Relaxed crystal structures

LiAuZn (P3m1), relaxed in r2SCAN:
{"group": "P3m1", "cell": {"a": 4.392, "c": 8.019}, "sites": [["Li", "1a", 0, 0, 0], ["Li", "1a", 0, 0, 0.3327], ["Li", "1a", 0, 0, 0.6662], ["Au", "1b", "1/3", "2/3", 0.2181], ["Au", "1b", "1/3", "2/3", 0.8695], ["Au", "1c", "2/3", "1/3", 0.4539], ["Zn", "1b", "1/3", "2/3", 0.5471], ["Zn", "1c", "2/3", "1/3", 0.1146], ["Zn", "1c", "2/3", "1/3", 0.7819]]}

MgAgZn (Imma), relaxed in r2SCAN:
{"group": "Imma", "cell": {"a": 5.142, "b": 5.462, "c": 7.43}, "sites": [["Mg", "4e", 0, 0.25, 0.1227], ["Ag", "4b", 0, 0, 0.5], ["Zn", "4d", 0.25, 0.25, 0.75]]}

LiZnIn (P-6m2), relaxed in r2SCAN:
{"group": "P-6m2", "cell": {"a": 4.615, "c": 3.091}, "sites": [["Li", "1a", 0, 0, 0], ["Zn", "1d", "1/3", "2/3", 0.5], ["In", "1f", "2/3", "1/3", 0.5]]}

LiCdZn (P3m1), relaxed in r2SCAN:
{"group": "P3m1", "cell": {"a": 4.562, "c": 2.789}, "sites": [["Li", "1a", 0, 0, 0], ["Cd", "1b", "1/3", "2/3", 0.3901], ["Zn", "1c", "2/3", "1/3", 0.6781]]}

LiZnIn (P-6m2), relaxed in PBEsol:
{"group": "P-6m2", "cell": {"a": 4.59, "c": 3.041}, "sites": [["Li", "1a", 0, 0, 0], ["Zn", "1d", "1/3", "2/3", 0.5], ["In", "1f", "2/3", "1/3", 0.5]]}

LiZnGa (Imm2), relaxed in PBEsol:
{"group": "Imm2", "cell": {"a": 2.807, "b": 3.967, "c": 7.838}, "sites": [["Li", "2a", 0, 0, 0], ["Zn", "2a", 0, 0, 0.3336], ["Ga", "2a", 0, 0, 0.6671]]}

LiZnGa (P3m1), relaxed in PBEsol:
{"group": "P3m1", "cell": {"a": 2.835, "c": 6.635}, "sites": [["Li", "1a", 0, 0, 0], ["Zn", "1b", "1/3", "2/3", 0.331], ["Ga", "1c", "2/3", "1/3", 0.668]]}

LiZnIn (P63/mmc), relaxed in r2SCAN:
{"group": "P6_3/mmc", "cell": {"a": 4.613, "c": 6.073}, "sites": [["Li", "2a", 0, 0, 0], ["Zn", "2c", "1/3", "2/3", 0.25], ["In", "2d", "1/3", "2/3", 0.75]]}

MgZnGa (Imm2), relaxed in PBEsol:
{"group": "Imm2", "cell": {"a": 3.002, "b": 3.991, "c": 8.619}, "sites": [["Mg", "2a", 0, 0, 0], ["Zn", "2a", 0, 0, 0.3279], ["Ga", "2a", 0, 0, 0.6744]]}

MgZnGa (P63mc), relaxed in PBEsol:
{"group": "P6_3mc", "cell": {"a": 4.328, "c": 6.395}, "sites": [["Mg", "2a", 0, 0, 0], ["Ga", "2b", "1/3", "2/3", 0.2283], ["Zn", "2b", "1/3", "2/3", 0.7802]]}
